Relaxed structures from a DFT study of these cases:
- H2 adsorbed on amorphous Si3N4 with 4.3 NH2 and 4.3 NH per nm², carrying the product of N-H* + Ru(C6H6)(chd) → N-Ru(C6H6)(chd·H)*
- the reaction Ru(C6H6)(chd·H)* + H2 → Ru(chd·H)(H2)* + C6H6 (with the co-reactant's H-H bond parted) on amorphous Si3N4 with 4.3 NH2 and 4.3 NH per nm², carrying the product of N-H* + Ru(C6H6)(chd) → N-Ru(C6H6)(chd·H)*
- the reaction Ru(C6H6)(chd·H)* + H2 → RuH(C6H6)* + chd·H2 on amorphous Si3N4 with 4.3 NH2 and 4.3 NH per nm², carrying the product of N-H* + Ru(C6H6)(chd) → N-Ru(C6H6)(chd·H)*
- the reaction Ru(C6H6)(chd·H)* + H2 → RuH(C6H6)(chd·H)* + H* (with that H on an atom that held the fragment) on amorphous Si3N4 with 4.3 NH2 and 4.3 NH per nm², carrying the product of N-H* + Ru(C6H6)(chd) → N-Ru(C6H6)(chd·H)*

They can include metastable forms and reference structures, such as a clean host or a free molecule. Learned potentials proposed many of the starting structures, and made any amorphous part.

A slab (C12H42N46RuSi31), relaxed in r2SCAN+rVV10 with the first 39 atoms held:
132
Lattice="10.7284 0 0 0.5929 10.8538 0 0 0 27.5" pbc="T T F"
H 2.188 4.547 6
H 5.754 2.33 6.18
H 10.494 4.26 6.169
H 3.997 7.335 6.398
H 6.981 8.052 6.418
H 3.483 2.948 6.589
H 6.258 10.457 6.727
H 5.228 4.858 6.786
Si 1.007 4.578 6.898
H 1.956 8.568 7.009
H 10.335 1.802 7.178
N 3.734 6.919 7.282
Si 5.192 1.868 7.478
N 3.711 2.662 7.536
N 8.811 6.255 7.483
H 2.967 10.382 7.474
N 5.474 0.144 7.553
H 8.732 0.884 7.606
H 11.187 8.916 7.608
N 0.959 6.191 7.706
Si 7.428 7.49 7.714
N 8.138 0.096 7.828
Si 4.791 5.75 7.882
Si 2.231 7.385 7.867
N 10.335 8.554 8.019
N 1.193 3.546 8.276
Si 10.277 6.88 8.401
N 3.258 10.443 8.433
Si 10.619 2.415 8.501
N 6.178 6.616 8.522
Si 6.696 0.455 8.708
N 6.376 2.136 8.84
Si 2.89 3.427 8.774
Si 9.291 9.658 8.783
Si 8.696 4.95 8.914
N 7.897 8.588 8.904
N 9.094 3.269 8.985
N 3.942 4.813 9.137
N 2.371 7.853 9.543
Si 2.261 0.795 9.616
N 0.54 1.14 9.562
Si 3.487 9.259 9.631
Si 7.496 3.03 9.838
N 9.797 5.966 9.785
N 7.275 4.741 9.894
N 3.074 2.264 10.002
N 4.984 8.63 10.001
Si 6.644 8.915 10.043
Si 6.432 6.205 10.222
N 7.1 10.531 10.34
N 9.64 10.529 10.314
Si 3.92 5.097 10.821
N 3.425 10.559 10.809
Si 10.518 0.278 10.896
Si 1.968 7.064 11.097
N 7.033 7.597 11.116
N 5.014 6.28 11.246
N 2.296 5.342 11.279
Si 10.023 5.751 11.447
N 7.784 2.461 11.463
Si 8.421 10.339 11.508
Si 3.648 2.45 11.627
N 4.636 3.792 11.602
Si 4.723 7.943 11.614
N 0.959 9.692 11.604
N 10.517 4.115 11.805
N 11.112 7.052 11.75
N 3.043 8.002 12.118
N 4.735 1.271 12.242
N 10.475 1.364 12.271
Si 9.426 2.785 12.275
Si 4.38 10.706 12.261
Si 1.444 4.259 12.389
Si 10.638 8.573 12.408
N 8.962 8.87 12.377
Si 6.444 1.776 12.539
H 5.076 4.051 12.476
N 8.726 6.037 12.52
N 2.221 2.702 12.594
Si 7.905 7.522 12.595
N 5.272 9.282 12.593
Si 2.151 9.369 12.809
N 7.367 0.386 12.897
Si 1.263 1.396 13.23
H 8.6 5.348 13.255
N 2.943 10.832 13.315
H 5.709 9.123 13.495
H 7.708 10.624 13.659
N 6.207 2.803 13.89
N 9.001 3.238 13.897
N 0.887 8.779 13.854
N 1.501 4.944 13.974
H 6.81 3.578 14.12
H 0.938 5.768 14.139
H 6.252 6.938 14.086
N 7.047 7.577 14.083
H 5.304 2.834 14.332
H 8.482 2.549 14.429
H 9.832 3.483 14.426
H 3.146 6.931 14.385
H 1.039 8.044 14.532
H 1.374 4.276 14.725
N 0.772 1.79 14.844
H 4.309 4.832 14.79
H 10.632 1.354 15.127
C 3.963 6.936 15.092
H 8.855 9.302 15.08
C 4.654 5.715 15.316
H 8.411 0.16 15.356
H 1.476 1.564 15.537
H 3.772 8.998 15.596
C 4.324 8.075 15.752
Ru 7.463 8.237 15.909
H 11.143 9.871 15.903
C 8.988 10.09 15.939
C 5.685 5.658 16.212
H 10.497 7.609 16.214
H 6.183 4.717 16.421
C 10.32 9.726 16.601
C 5.405 8.064 16.692
C 6.097 6.827 16.926
C 7.85 10.023 16.9
C 10.233 8.272 17.048
H 7.137 10.836 16.991
C 8.832 7.942 17.527
H 5.387 8.834 17.456
H 10.459 10.382 17.465
H 10.954 8.06 17.846
H 6.606 6.662 17.869
C 7.937 8.993 17.872
H 8.743 7.012 18.084
H 7.194 8.901 18.656

A slab (C6H34N46RuSi31), relaxed in r2SCAN+rVV10 with the first 39 atoms held:
118
Lattice="10.7284 0 0 0.5929 10.8538 0 0 0 27.5" pbc="T T F"
H 2.188 4.547 6
H 5.754 2.33 6.18
H 10.494 4.26 6.169
H 3.997 7.335 6.398
H 6.981 8.052 6.418
H 3.483 2.948 6.589
H 6.258 10.457 6.727
H 5.228 4.858 6.786
Si 1.007 4.578 6.898
H 1.956 8.568 7.009
H 10.335 1.802 7.178
N 3.734 6.919 7.282
Si 5.192 1.868 7.478
N 3.711 2.662 7.536
N 8.811 6.255 7.483
H 2.967 10.382 7.474
N 5.474 0.144 7.553
H 8.732 0.884 7.606
H 11.187 8.916 7.608
N 0.959 6.191 7.706
Si 7.428 7.49 7.714
N 8.138 0.096 7.828
Si 4.791 5.75 7.882
Si 2.231 7.385 7.867
N 10.335 8.554 8.019
N 1.193 3.546 8.276
Si 10.277 6.88 8.401
N 3.258 10.443 8.433
Si 10.619 2.415 8.501
N 6.178 6.616 8.522
Si 6.696 0.455 8.708
N 6.376 2.136 8.84
Si 2.89 3.427 8.774
Si 9.291 9.658 8.783
Si 8.696 4.95 8.914
N 7.897 8.588 8.904
N 9.094 3.269 8.985
N 3.942 4.813 9.137
N 2.371 7.853 9.543
Si 2.263 0.798 9.614
N 0.542 1.138 9.558
Si 3.483 9.261 9.632
Si 7.497 3.027 9.839
N 9.798 5.965 9.79
N 7.273 4.738 9.891
N 3.076 2.264 10.001
N 4.98 8.636 10.022
Si 6.641 8.914 10.038
Si 6.421 6.194 10.213
N 7.1 10.53 10.341
N 9.645 10.534 10.307
Si 3.916 5.096 10.826
N 3.425 10.562 10.806
Si 10.528 0.266 10.893
Si 1.96 7.067 11.105
N 7.046 7.578 11.079
N 5.01 6.284 11.248
N 2.291 5.343 11.275
N 7.789 2.456 11.459
Si 10.035 5.743 11.451
Si 8.425 10.347 11.503
Si 3.658 2.447 11.625
N 4.633 3.793 11.6
Si 4.696 7.941 11.626
N 0.966 9.676 11.598
N 10.52 4.108 11.812
N 11.109 7.051 11.771
N 3.031 7.995 12.141
N 4.747 1.263 12.235
N 10.49 1.353 12.265
Si 9.435 2.767 12.272
N 8.957 8.86 12.327
Si 4.386 10.701 12.252
Si 1.452 4.254 12.393
Si 10.632 8.581 12.424
Si 6.46 1.759 12.547
H 5.101 4.016 12.473
N 8.727 6.024 12.526
Si 7.932 7.515 12.517
N 2.229 2.696 12.593
N 5.284 9.268 12.605
Si 2.141 9.37 12.833
N 7.395 0.379 12.902
Si 1.274 1.39 13.229
H 8.59 5.335 13.258
N 2.958 10.824 13.316
H 5.545 9.145 13.58
H 7.876 10.641 13.722
N 6.195 2.862 13.829
N 9.015 3.193 13.907
N 0.854 8.835 13.869
N 1.52 4.948 13.97
N 7.018 7.479 14.033
H 1.01 5.807 14.124
H 6.264 6.772 14.057
H 6.925 3.457 14.19
H 8.595 2.427 14.423
H 5.411 2.729 14.446
H 9.857 3.454 14.412
H 3.073 6.93 14.559
H 1.371 4.303 14.735
H 0.907 8.225 14.671
N 0.782 1.785 14.842
H 4.297 4.847 14.869
H 8.49 9.079 15.002
H 10.709 1.247 15.15
C 3.894 6.918 15.262
C 4.614 5.719 15.428
H 1.525 1.636 15.515
Ru 7.244 8.29 15.651
H 3.685 8.97 15.844
C 4.245 8.048 15.968
C 5.673 5.656 16.314
H 6.213 4.727 16.462
C 5.359 8.019 16.842
C 6.078 6.808 17.018
H 5.507 8.849 17.538
H 6.797 6.708 17.828

A slab (C6H34N46RuSi31, net moment 2 μB), relaxed in r2SCAN+rVV10 with the first 39 atoms held:
118
Lattice="10.7284 0 0 0.5929 10.8538 0 0 0 27.5" pbc="T T F"
H 2.188 4.547 6
H 5.754 2.33 6.18
H 10.494 4.26 6.169
H 3.997 7.335 6.398
H 6.981 8.052 6.418
H 3.483 2.948 6.589
H 6.258 10.457 6.727
H 5.228 4.858 6.786
Si 1.007 4.578 6.898
H 1.956 8.568 7.009
H 10.335 1.802 7.178
N 3.734 6.919 7.282
Si 5.192 1.868 7.478
N 3.711 2.662 7.536
N 8.811 6.255 7.483
H 2.967 10.382 7.474
N 5.474 0.144 7.553
H 8.732 0.884 7.606
H 11.187 8.916 7.608
N 0.959 6.191 7.706
Si 7.428 7.49 7.714
N 8.138 0.096 7.828
Si 4.791 5.75 7.882
Si 2.231 7.385 7.867
N 10.335 8.554 8.019
N 1.193 3.546 8.276
Si 10.277 6.88 8.401
N 3.258 10.443 8.433
Si 10.619 2.415 8.501
N 6.178 6.616 8.522
Si 6.696 0.455 8.708
N 6.376 2.136 8.84
Si 2.89 3.427 8.774
Si 9.291 9.658 8.783
Si 8.696 4.95 8.914
N 7.897 8.588 8.904
N 9.094 3.269 8.985
N 3.942 4.813 9.137
N 2.371 7.853 9.543
Si 2.255 0.795 9.615
N 0.533 1.131 9.559
Si 3.485 9.261 9.631
Si 7.497 3.03 9.834
N 9.805 5.96 9.786
N 7.272 4.739 9.886
N 3.069 2.262 10
N 4.979 8.633 10.017
Si 6.642 8.912 10.041
Si 6.427 6.199 10.214
N 7.099 10.528 10.344
N 9.641 10.507 10.322
Si 3.918 5.103 10.823
N 3.414 10.559 10.809
Si 10.521 0.261 10.9
Si 1.958 7.072 11.106
N 7.059 7.579 11.079
N 5.015 6.287 11.249
N 2.292 5.349 11.272
Si 10.035 5.741 11.447
N 7.792 2.464 11.453
Si 8.418 10.331 11.517
Si 3.654 2.45 11.621
N 4.629 3.796 11.595
Si 4.701 7.944 11.629
N 0.953 9.676 11.623
N 10.528 4.109 11.819
N 11.104 7.054 11.77
N 4.743 1.268 12.232
N 3.032 7.993 12.15
N 10.487 1.355 12.267
Si 9.436 2.771 12.27
Si 4.38 10.705 12.253
Si 1.46 4.26 12.392
Si 10.621 8.573 12.442
N 8.937 8.855 12.4
Si 6.457 1.771 12.531
H 5.101 4.015 12.468
N 8.723 6.01 12.508
Si 7.903 7.492 12.55
N 2.229 2.7 12.593
N 5.279 9.28 12.591
Si 2.138 9.368 12.842
N 7.399 0.399 12.896
Si 1.272 1.396 13.226
H 8.595 5.324 13.244
N 2.95 10.827 13.319
H 5.626 9.151 13.536
H 7.834 10.669 13.712
N 6.192 2.876 13.813
N 9.01 3.186 13.908
N 0.858 8.814 13.887
N 1.559 4.972 13.962
H 6.311 6.589 13.998
N 6.953 7.391 13.998
H 1.095 5.862 14.086
H 6.931 3.457 14.178
H 8.591 2.41 14.411
H 5.413 2.732 14.434
H 9.853 3.435 14.417
H 1.349 4.35 14.733
H 3.301 7.109 14.684
H 0.948 8.163 14.653
N 0.784 1.806 14.839
H 4.193 4.849 14.787
H 7.247 9.64 14.995
H 10.721 1.261 15.159
C 4.607 5.604 15.445
C 4.082 6.887 15.402
H 1.535 1.67 15.506
Ru 6.926 8.242 15.696
C 4.583 7.896 16.239
H 4.108 8.869 16.248
H 6.045 4.298 16.386
C 5.629 5.298 16.355
C 6.103 6.254 17.245
C 5.578 7.572 17.211
H 6.838 5.987 17.993
H 5.798 8.266 18.027
